Relaxed structures from a DFT study of antisite disorder in RuAl (Pm-3m); long-range order parameter 0.51, where 1 is ordered and 0 random

They can include metastable forms, forms that only their symmetry keeps from distorting, and reference structures, such as a clean host or a free molecule. Many lattices were held, and may come from another functional. Learned potentials proposed many of the starting structures, and made any amorphous part.

A periodic cell (106 Al and 106 Ru atoms), relaxed in PBEsol with the lattice free:
212
Lattice="-0.0059 -12.0844 5.9857 3.0568 -6.0567 -12.0031 15.0998 3.0132 2.9622" pbc="T T T"
Al 4.488 -7.508 -10.511
Al 10.561 -4.561 -10.48
Ru 9.058 -6.11 -9.135
Ru 12.116 -5.98 -9.1
Ru 6.05 -9.031 -9.028
Ru 6.102 -6.054 -8.98
Ru 3.09 -6.024 -8.993
Ru 3.006 -9.166 -8.901
Ru 4.516 -13.446 -7.676
Al 7.645 -10.376 -7.696
Al 4.495 -7.521 -7.677
Al 4.656 -10.77 -7.631
Al 13.461 -7.451 -7.61
Al 10.594 -4.575 -7.633
Al 13.537 -4.466 -7.613
Al 16.825 -4.518 -7.581
Ru 7.768 -7.57 -7.502
Ru 10.488 -7.633 -7.372
Ru 7.528 -4.657 -7.336
Ru 4.778 -4.613 -7.29
Al 12.257 -9.214 -6.194
Ru 3.011 -15.133 -6.107
Ru 11.707 -11.886 -6.086
Al 2.968 -9.169 -6.083
Al 6.108 -9.027 -6.133
Al 15.129 -5.969 -6.143
Ru 15.138 -3.154 -6.084
Ru 6.021 -2.754 -6.099
Ru 6.004 -15.069 -6.027
Ru 2.987 -12.03 -6.008
Al 9.04 -11.995 -6.018
Ru 6.306 -11.946 -6.003
Ru 14.966 -9.179 -6.038
Ru 5.969 -6.475 -5.96
Ru 3.105 -6.105 -5.992
Ru 12.192 -5.994 -6.039
Ru 12.077 -3.105 -5.99
Al 9.048 -6.107 -5.929
Ru 3.067 -3.107 -5.944
Al 8.933 -2.938 -5.891
Ru 17.81 -8.988 -5.804
Al 9.043 -8.939 -5.816
Ru 13.813 -13.675 -4.719
Al 7.34 -4.626 -4.659
Ru 4.725 -4.486 -4.692
Al 10.7 -13.772 -4.581
Al 4.458 -13.653 -4.626
Al 13.671 -10.889 -4.609
Al 1.419 -4.674 -4.581
Al 16.673 -4.468 -4.569
Al 16.664 -1.582 -4.56
Al 4.539 -16.616 -4.521
Al 7.492 -13.729 -4.544
Al 4.535 -10.659 -4.53
Al 10.831 -7.502 -4.528
Al 13.666 -7.533 -4.514
Ru 16.322 -7.439 -4.451
Al 13.576 -4.468 -4.459
Al 13.643 -1.564 -4.52
Al 7.468 -16.54 -4.438
Al 16.533 -10.574 -4.397
Al 4.498 -7.562 -4.357
Al 10.733 -4.482 -4.383
Al 10.703 -1.528 -4.434
Al 7.535 -10.629 -4.262
Al 10.684 -10.554 -4.32
Al 7.371 -7.629 -4.102
Ru 9.124 -6.045 -3.367
Ru 2.928 -3.26 -3.257
Ru 12.192 -15.147 -3.163
Ru 2.994 -9.146 -3.214
Ru 12.029 -12.232 -3.099
Ru 9.176 -9.04 -3.134
Ru 8.98 -3.061 -3.142
Ru 15.139 -3.112 -3.079
Ru 3.086 -15.164 -2.968
Ru 9.054 -15.072 -3.034
Ru 15.175 -15.098 -2.972
Al 9.273 -12.353 -2.96
Ru 15.132 -12.187 -3.001
Ru 3.038 -12.124 -3.022
Ru 3.047 -5.973 -3.042
Ru 12.176 -6.022 -3.012
Ru 15.08 -6.016 -2.968
Ru 6.036 -15.062 -2.92
Al 5.864 -12.116 -2.894
Ru 5.97 -6.029 -2.909
Ru 12.094 -3.045 -2.902
Ru 5.994 -9.249 -2.774
Ru 14.876 -9.155 -2.836
Al 12.223 -9.07 -2.835
Ru 6.238 -3.349 -2.838
Al 1.577 -7.583 -1.739
Al 4.332 -7.65 -1.663
Al 10.545 -7.294 -1.679
Ru 4.479 -1.662 -1.694
Ru 1.685 -1.505 -1.726
Al 7.789 -10.704 -1.584
Al 16.732 -10.692 -1.577
Al 7.926 -4.762 -1.598
Al 1.576 -4.452 -1.554
Al 10.464 -1.662 -1.589
Al 13.719 -1.602 -1.615
Ru 7.373 -1.369 -1.631
Al 10.795 -13.759 -1.483
Al 7.529 -13.6 -1.539
Al 16.696 -13.613 -1.504
Al 13.551 -10.952 -1.53
Al 1.55 -10.562 -1.535
Al 4.235 -10.539 -1.473
Al 16.517 -7.656 -1.531
Al 13.648 -7.364 -1.46
Al 16.529 -4.47 -1.487
Ru 4.388 -4.306 -1.488
Al 4.366 -13.63 -1.444
Ru 13.619 -13.635 -1.441
Al 10.69 -10.758 -1.42
Ru 10.544 -4.571 -1.389
Al 13.58 -4.478 -1.426
Ru 7.798 -7.458 -1.211
Al 5.85 -5.993 -0.342
Al 6.187 -9.174 -0.203
Ru 12.315 -9.136 -0.2
Al 6.153 -2.993 -0.152
Al 5.808 0.007 -0.154
Al 12.087 -0.026 -0.203
Ru 9.093 -12.298 -0.068
Ru 6.014 -11.908 -0.053
Al 9.302 -9.014 -0.119
Ru 3.065 0.025 -0.077
Ru 9.165 0.117 -0.135
Ru 15.168 -12.083 -0.017
Al 15.033 -9.294 -0.033
Ru 3.075 -6.161 -0.031
Ru 12.095 -6.112 0.019
Ru 15.142 -6.056 -0.014
Ru 2.894 -2.958 0.018
Ru 9.002 -2.996 -0.029
Ru 15.088 0 -0.036
Ru 12.055 -12.153 0.054
Ru 3.031 -12.113 0.061
Ru 15.063 -2.979 0.115
Ru 12.053 -2.926 0.095
Al 2.637 -8.801 0.276
Al 9.309 -6.054 0.254
Al 7.394 -7.426 1.244
Al 4.464 -10.466 1.419
Al 13.568 -4.598 1.446
Al 4.414 -4.426 1.377
Al 7.662 -1.348 1.421
Ru 10.905 1.553 1.401
Al 7.708 -10.753 1.478
Al 1.412 -10.698 1.537
Al 16.741 -10.679 1.518
Ru 10.424 -10.323 1.55
Al 4.527 -7.615 1.483
Al 13.688 -7.545 1.486
Al 7.625 -4.428 1.476
Al 4.341 -1.479 1.489
Al 10.485 -1.416 1.453
Al 13.602 -1.409 1.465
Al 13.509 -10.739 1.559
Al 10.935 -7.655 1.641
Al 1.531 -4.565 1.611
Al 13.626 1.466 1.562
Ru 4.611 -13.733 1.678
Ru 7.276 -13.575 1.704
Ru 1.628 -13.535 1.692
Ru 10.649 -4.582 1.658
Ru 1.297 -7.233 1.762
Ru 6.038 -2.893 2.656
Ru 15.209 -9.098 2.794
Al 15.268 -3.02 2.824
Ru 9.101 -12.222 2.915
Ru 15.229 -12.138 2.926
Ru 5.867 -11.846 2.937
Ru 2.942 -8.995 2.891
Ru 6.245 -8.966 2.864
Al 8.993 -8.825 2.887
Ru 8.67 -6.125 2.947
Al 6.015 -6.043 2.944
Ru 9.05 -2.967 2.932
Ru 3.131 -11.904 3.005
Ru 3.326 -6.04 2.963
Ru 15.226 -5.986 2.97
Al 11.959 -3.024 3.034
Ru 15.157 -0.085 2.967
Ru 12.116 -12.135 3.075
Ru 12.272 -9.083 3.126
Ru 12.266 -6.1 3.056
Ru 12.095 -0.088 3.122
Al 10.554 -10.604 4.184
Al 13.881 -10.633 4.289
Ru 10.518 -4.791 4.317
Al 7.431 -4.272 4.309
Ru 13.757 -4.273 4.291
Al 7.532 -10.665 4.403
Al 4.431 -10.338 4.444
Al 13.833 -7.534 4.375
Al 13.655 -1.551 4.448
Al 1.475 -10.537 4.488
Al 4.432 -7.676 4.495
Ru 10.42 -7.446 4.546
Al 7.551 -7.656 4.644
Al 12.147 -9.031 5.735
Ru 12.307 -5.966 5.781
Al 9.245 -9.253 6.032
Ru 6.068 -9.139 5.951
Ru 15.016 -9.095 6.001
Ru 15.064 -6.009 5.985
Ru 13.387 -7.59 7.383
Ru 15.103 -9.052 8.875

A periodic cell (106 Al and 106 Ru atoms), relaxed in PBEsol with the lattice free:
212
Lattice="-2.9848 6.1178 -11.8865 3.0269 -12.1807 -5.9262 -15.0462 -3.0422 0.0385" pbc="T T T"
Ru -14.993 -9.118 -17.735
Ru -10.665 -7.626 -16.446
Ru -4.479 -4.51 -16.331
Al -1.415 -4.5 -16.318
Al -13.634 -7.68 -16.176
Al -4.384 -7.558 -16.19
Al -7.425 -7.478 -16.228
Al -7.276 -4.645 -16.225
Al -12.114 -2.72 -14.887
Al -9.025 -8.866 -14.809
Al -11.847 -6.208 -14.76
Ru -5.94 -6.085 -14.768
Ru -14.93 -6.025 -14.789
Ru -2.961 -5.985 -14.814
Al -8.993 -3.186 -14.824
Ru -6.119 -2.989 -14.814
Ru -12.15 -9.174 -14.712
Ru 0.047 -6.094 -14.699
Ru -2.948 -3.034 -14.748
Ru -9.013 -6.153 -14.608
Al -4.524 -1.452 -13.552
Al -1.394 -1.346 -13.487
Ru -10.356 -10.583 -13.438
Al -1.393 -4.561 -13.414
Al -4.527 -4.503 -13.437
Al -10.41 -1.324 -13.422
Al -7.484 -1.298 -13.434
Al -10.607 1.358 -13.35
Al -4.521 1.437 -13.412
Al -13.553 -10.842 -13.334
Al -4.387 -7.565 -13.347
Al -13.644 -4.482 -13.259
Al -10.574 -4.46 -13.333
Ru -16.399 -1.507 -13.302
Ru -13.806 -1.463 -13.309
Al -13.547 -7.519 -13.218
Al -7.335 -7.501 -13.236
Ru -1.489 -7.544 -13.173
Al -7.393 -4.583 -13.21
Ru -7.203 1.593 -13.122
Al -10.686 -7.918 -13.039
Ru -8.972 -2.9 -12.096
Al -2.925 -2.972 -12.027
Ru -12.049 -2.936 -12.018
Al -6.016 -9.311 -11.853
Ru -3.105 -9.209 -11.878
Ru -0.06 -9.208 -11.856
Ru -11.924 -5.976 -11.91
Ru -2.987 -5.951 -11.861
Ru -5.962 -2.882 -11.854
Ru -3.088 -0.068 -11.907
Ru -12.12 0.01 -11.873
Ru -8.975 0.102 -11.905
Ru -11.718 3.003 -11.899
Ru -3.132 3.053 -11.936
Ru -12.311 -9.335 -11.799
Al -9.128 -6.21 -11.8
Ru -15.077 -6.058 -11.774
Ru -5.844 -5.873 -11.753
Ru -15.111 -3.058 -11.756
Ru -15.043 0.169 -11.762
Al -9.049 2.92 -11.786
Ru -8.812 -9.1 -11.688
Al 0.126 -6.105 -11.702
Al -5.899 -0.069 -11.722
Al -15.061 2.867 -11.657
Al -5.825 3.068 -11.709
Al -10.527 -1.43 -10.572
Al -10.511 -10.559 -10.522
Ru -4.649 -7.678 -10.455
Al -10.48 -4.359 -10.531
Al -1.592 1.588 -10.461
Al -1.648 -7.659 -10.447
Ru -7.35 -7.437 -10.38
Al -13.455 -4.49 -10.385
Al -7.515 -1.588 -10.37
Al -13.55 -1.53 -10.417
Al -13.517 -11.025 -10.321
Ru -10.736 -7.724 -10.266
Ru -7.754 -4.626 -10.306
Al -1.466 -4.507 -10.291
Al -4.422 -4.415 -10.322
Al -1.545 -1.519 -10.333
Al -16.714 1.438 -10.255
Al -7.514 1.465 -10.256
Al -7.493 -10.754 -10.247
Al -4.446 -10.806 -10.243
Ru -13.346 -7.507 -10.207
Al -4.395 -1.601 -10.191
Al -10.598 1.376 -10.241
Al -4.335 1.483 -10.231
Ru -13.386 1.724 -10.191
Al -4.449 4.723 -10.246
Ru -12.195 -9.397 -8.977
Ru -3.016 -9.173 -8.961
Ru 0.046 -6.197 -9.012
Ru -15.112 -2.976 -8.963
Ru -5.976 -0.039 -9.005
Ru -5.958 3.061 -8.969
Al -9.061 -12.423 -8.927
Ru -11.681 -12.238 -8.916
Ru -0.139 -9.171 -8.945
Ru -8.95 -9.061 -8.865
Al -9.266 -6.179 -8.893
Ru -2.966 -6.057 -8.944
Ru -14.942 -5.967 -8.871
Ru -5.854 -5.912 -8.945
Ru -11.902 -5.827 -8.895
Ru -5.958 -3.068 -8.867
Ru -11.826 -2.958 -8.934
Ru -12.087 -0.118 -8.89
Ru -9.024 -0.116 -8.914
Ru -14.963 0.037 -8.917
Ru -2.952 -0.018 -8.87
Ru -9.066 3.047 -8.915
Ru -3.045 3.041 -8.852
Ru -6.034 -9.218 -8.802
Ru -2.929 -3.078 -8.793
Al -9.089 -2.883 -8.833
Ru -6.066 -12.322 -8.731
Al -7.398 -7.476 -7.657
Ru 1.566 -10.515 -7.597
Ru 1.554 -7.917 -7.569
Ru -13.39 -7.553 -7.608
Al -4.434 -7.6 -7.64
Al -7.601 -10.71 -7.473
Al -4.411 -10.69 -7.529
Al -10.493 -10.553 -7.499
Al -1.46 -7.662 -7.501
Al -1.332 -4.565 -7.501
Al -7.486 -4.501 -7.53
Ru -13.54 -4.235 -7.473
Al -7.43 1.425 -7.525
Ru -10.728 1.598 -7.508
Al -10.641 -13.906 -7.375
Al -1.475 -10.554 -7.439
Ru -10.796 -7.822 -7.401
Ru -13.546 -1.704 -7.449
Al -4.503 -1.512 -7.381
Al -1.488 -1.477 -7.415
Al -7.373 -1.41 -7.373
Al -4.531 1.469 -7.431
Al -1.501 1.555 -7.433
Al -10.565 -4.472 -7.266
Al -10.584 -1.336 -7.307
Ru -4.444 -4.664 -7.191
Ru -8.96 -6.067 -6.154
Ru 0.099 -6.137 -6.056
Ru -8.957 -2.965 -6.108
Al -12.217 -9.289 -5.995
Al -5.969 -9.203 -5.95
Ru -0.001 -9.151 -5.963
Al -8.899 -8.818 -5.98
Ru -12.087 -5.905 -6.042
Ru -2.909 -3.001 -5.957
Ru 0.047 -2.993 -6.028
Ru -14.976 -0.055 -5.996
Ru -11.76 -12.167 -5.943
Al -2.747 -12.15 -5.942
Ru 0.016 -12.043 -5.922
Ru -3.176 -9.058 -5.935
Al -2.93 -6.211 -5.947
Al -6.133 -5.971 -5.862
Ru -15.134 -3.041 -5.897
Ru -11.956 -2.969 -5.882
Ru -5.986 0.012 -5.895
Ru -9.028 0.139 -5.926
Ru -2.946 0.065 -5.903
Al -9.149 -12.184 -5.816
Ru -6.015 -3.039 -5.777
Ru -12.053 0.03 -5.817
Al -6.177 -12.107 -5.673
Al -13.577 -7.543 -4.56
Al -10.698 -7.341 -4.638
Al -4.322 -4.463 -4.554
Al -13.622 -1.67 -4.568
Al -10.406 -1.53 -4.561
Ru -7.82 -10.579 -4.456
Al -13.494 -4.479 -4.531
Al -7.757 -4.509 -4.481
Al -1.389 -4.533 -4.531
Al -4.394 -1.455 -4.532
Al -1.543 -1.457 -4.466
Al -7.51 -1.387 -4.497
Al -4.547 1.449 -4.467
Al 1.439 -7.751 -4.418
Ru -7.209 -7.703 -4.432
Al -1.421 -7.743 -4.393
Al -10.519 -10.654 -4.316
Al -4.591 -7.611 -4.324
Ru -10.341 -4.464 -4.322
Ru -1.49 1.55 -4.259
Ru -12.019 -9.051 -3.206
Ru -3.006 -6.041 -3.19
Ru -6.004 -5.694 -3.06
Ru -9.106 -6.198 -2.995
Ru -12.172 -6.044 -3.046
Ru 0.037 -6.022 -3.009
Ru -2.928 -3.013 -2.968
Ru -15.023 -3.163 -2.935
Al -5.786 -3.089 -2.917
Al 0.064 -3.053 -2.905
Ru -11.967 -3.001 -2.865
Ru -3.051 -0.021 -2.87
Al -9.118 -2.911 -2.767
Ru -5.931 -0.105 -2.83
Al -10.582 -4.717 -1.494
Al -13.555 -4.586 -1.391
Al -7.459 -1.42 -1.363
Al -1.534 -1.389 -1.433
Ru -4.479 -1.759 -1.192
Al -10.585 -1.605 -1.217

A periodic cell (106 Al and 106 Ru atoms), relaxed in PBEsol with the lattice free:
212
Lattice="0.0266 -5.9717 12.0976 -9.0856 8.9773 6.0388 -12.0299 -8.8936 -3.0189" pbc="T T T"
Al -13.472 -7.128 -1.56
Ru -10.334 -7.58 -1.363
Ru -12.282 -8.743 -0.102
Ru -15.272 -5.996 -0.019
Ru -11.889 -5.917 0.021
Ru -9.2 -5.672 -0.025
Ru -5.942 -2.965 0.007
Ru -9.003 -2.761 -0.027
Ru -13.588 -4.498 1.324
Al -4.396 -4.443 1.304
Ru -10.705 -1.309 1.328
Ru -7.557 -7.131 1.417
Al -7.306 -1.569 1.432
Al -4.443 1.353 1.406
Al -10.558 -7.442 1.463
Al -16.481 -4.198 1.465
Al -10.595 -4.241 1.51
Al -13.579 -7.197 1.558
Ru -7.478 -4.561 1.622
Al -1.43 -1.723 1.58
Al -16.497 -1.427 1.569
Ru -4.268 -1.356 1.65
Al -13.76 -1.367 1.761
Ru -5.677 -5.933 2.846
Al -9.032 -0.169 2.776
Ru -9.05 -8.857 2.922
Ru -5.74 -3.044 2.942
Ru -9.059 -2.822 2.897
Ru -18.135 0.07 2.929
Al -12.105 -9.054 2.965
Ru -12.064 -5.897 2.967
Ru -9.249 -5.858 2.961
Ru -15.247 -5.848 2.997
Ru -12.133 -2.888 2.953
Ru -18.101 -2.825 3.043
Ru -6.12 0.043 2.98
Al -2.78 0.051 2.998
Al -5.85 2.886 3.037
Ru -12.004 -11.793 3.081
Ru -2.93 -3.262 3.084
Ru -15.068 -2.966 3.054
Ru -15.208 0.123 3.107
Ru -12.12 0.081 3.083
Ru -9.288 2.898 3.221
Al -7.428 -7.248 4.168
Ru -7.463 -4.473 4.213
Ru -4.27 -1.453 4.332
Al -10.662 -4.298 4.423
Al -7.31 -1.643 4.388
Ru -1.424 -1.628 4.362
Al -16.537 -1.479 4.445
Al -7.618 1.367 4.402
Al -7.506 4.572 4.435
Al -10.571 -7.436 4.468
Al -13.531 -7.296 4.528
Ru -16.77 -4.505 4.485
Al -13.555 -4.421 4.48
Al -10.633 -1.526 4.535
Al -13.617 4.633 4.5
Al -10.599 4.693 4.521
Al -10.41 -10.361 4.618
Al -13.627 -1.462 4.59
Al -19.732 -1.366 4.554
Al -4.423 1.175 4.609
Al -13.694 1.433 4.597
Al -13.583 -10.472 4.659
Al -4.53 -4.52 4.684
Al -10.548 1.228 4.683
Ru -16.834 1.636 4.668
Al -8.957 -5.783 5.843
Ru -8.935 -2.961 5.806
Ru -12.027 -8.874 5.91
Al -5.962 2.836 5.87
Ru -11.989 2.949 5.852
Ru -15.054 -8.772 6.003
Ru -8.828 -8.653 5.981
Ru -11.975 -5.847 5.966
Al -18.289 -3.07 6.024
Ru -15.199 -3.051 5.997
Ru -5.989 -2.947 6
Ru -2.975 -2.939 6.041
Ru -15.274 0.035 6.037
Ru -6.215 0.046 6.017
Al -9.127 3.004 5.978
Ru -15.028 3.059 5.976
Ru -12.059 6.089 5.988
Ru -11.966 -11.86 6.129
Ru -6.156 -5.951 6.054
Al -15.311 -5.875 6.083
Ru -12.03 -2.933 6.085
Ru -12.029 -0.054 6.148
Ru -2.783 0.005 6.073
Ru -9.036 5.912 6.085
Al -17.995 0.032 6.198
Al -8.884 -0.261 6.253
Ru -19.716 -1.418 7.336
Ru -7.367 4.208 7.268
Al -13.57 -10.34 7.449
Al -10.41 -10.182 7.408
Al -10.568 -7.368 7.435
Al -13.597 -4.408 7.436
Al -13.69 -1.454 7.431
Al -4.45 -1.371 7.362
Al -13.555 1.461 7.373
Al -10.665 4.463 7.423
Al -13.496 -7.391 7.45
Al -4.373 -4.569 7.452
Al -4.555 1.361 7.52
Al -4.418 -7.339 7.636
Ru -10.289 -4.383 7.56
Al -7.632 -4.34 7.632
Ru -10.397 -1.636 7.644
Al -16.545 -1.528 7.64
Al -7.679 -10.309 7.725
Al -16.646 -7.516 7.668
Al -7.54 -7.299 7.744
Al -1.46 -4.464 7.669
Ru -10.302 1.452 7.702
Al -7.457 1.526 7.706
Al -16.667 -4.364 7.783
Ru -7.581 -1.783 7.785
Ru -12.051 -8.877 8.939
Ru -15.059 -5.916 8.885
Ru -12.046 -5.812 8.9
Al -5.762 -2.966 8.95
Al -12.088 -2.891 8.942
Ru -15.062 0.112 8.905
Ru -14.961 -8.897 9.041
Ru -6.013 -8.887 8.968
Ru -5.988 -5.804 9.028
Ru -6.023 -0.069 9.049
Ru -12.144 -0.035 9.048
Ru -9.033 5.634 9.043
Ru -9.163 -11.773 9.144
Ru -9.136 -8.686 9.129
Ru -3.123 -2.959 9.059
Ru -15.058 -2.918 9.081
Ru -18.155 -2.834 9.09
Al -12.112 2.847 9.133
Al -8.958 3.1 9.08
Al -11.78 -11.674 9.169
Ru -18.105 -5.935 9.181
Ru -2.898 -5.915 9.194
Al -9.005 -0.218 9.191
Al -9.229 -5.916 9.323
Ru -6.003 3.005 9.261
Ru -9.149 -3.041 9.677
Al -13.575 -7.346 10.354
Al -13.669 -4.457 10.414
Al -16.607 -1.336 10.441
Al -4.547 -7.47 10.492
Al -16.462 -7.388 10.465
Ru -7.636 1.462 10.529
Al -7.517 -10.313 10.601
Al -7.36 -7.417 10.606
Al -4.413 -4.511 10.592
Al -19.615 -4.324 10.592
Al -4.412 -1.374 10.617
Ru -13.451 -10.384 10.697
Al -10.847 -4.485 10.747
Ru -16.584 -4.448 10.676
Al -7.235 -4.414 10.658
Al -10.84 -1.508 10.747
Al -7.302 -1.529 10.666
Ru -13.786 -1.302 10.723
Ru -13.615 1.349 10.667
Al -10.495 1.391 10.697
Ru -10.743 -10.008 10.774
Ru -10.81 -7.353 10.785
Ru -1.397 -4.313 10.77
Al -10.531 4.532 10.819
Al -7.575 4.452 10.842
Al -2.827 -6.113 11.995
Ru -8.939 -5.749 11.98
Ru -14.972 -8.747 12.071
Al -18.12 -5.99 12.06
Ru -5.9 -5.96 12.095
Ru -0.041 -5.923 12.122
Ru -15.011 -5.84 12.109
Ru -17.961 -2.854 12.092
Al -15.12 -2.935 12.078
Ru -5.788 -2.94 12.134
Ru -2.963 -2.93 12.097
Ru -9.044 -0.239 12.09
Ru -6.058 -0.03 12.142
Al -15.208 0.213 12.147
Ru -12.021 2.934 12.076
Al -12.282 -8.745 12.227
Al -12.378 -5.885 12.215
Al -8.994 -2.916 12.178
Ru -12.065 0.031 12.176
Ru -9.062 2.957 12.153
Ru -12.271 -3.058 12.28
Al -7.396 -4.406 13.548
Al -7.656 1.356 13.497
Al -10.6 -4.544 13.57
Al -19.59 -4.36 13.626
Al -4.434 -1.307 13.617
Al -16.642 -4.351 13.736
Al -13.594 -1.389 13.678
Al -10.604 -1.426 13.671
Al -10.518 1.516 13.663
Al -13.746 -4.416 13.843
Ru -7.407 -1.731 13.775
Ru -9.012 -0.064 15.082
Ru -12.069 0.039 15.1
Ru -5.997 0.192 15.111
Ru -8.937 3.02 15.134
Ru -15.169 -2.876 15.166
Al -12.002 -3.048 15.26
Al -10.422 1.439 16.499
Al -7.669 1.448 16.669
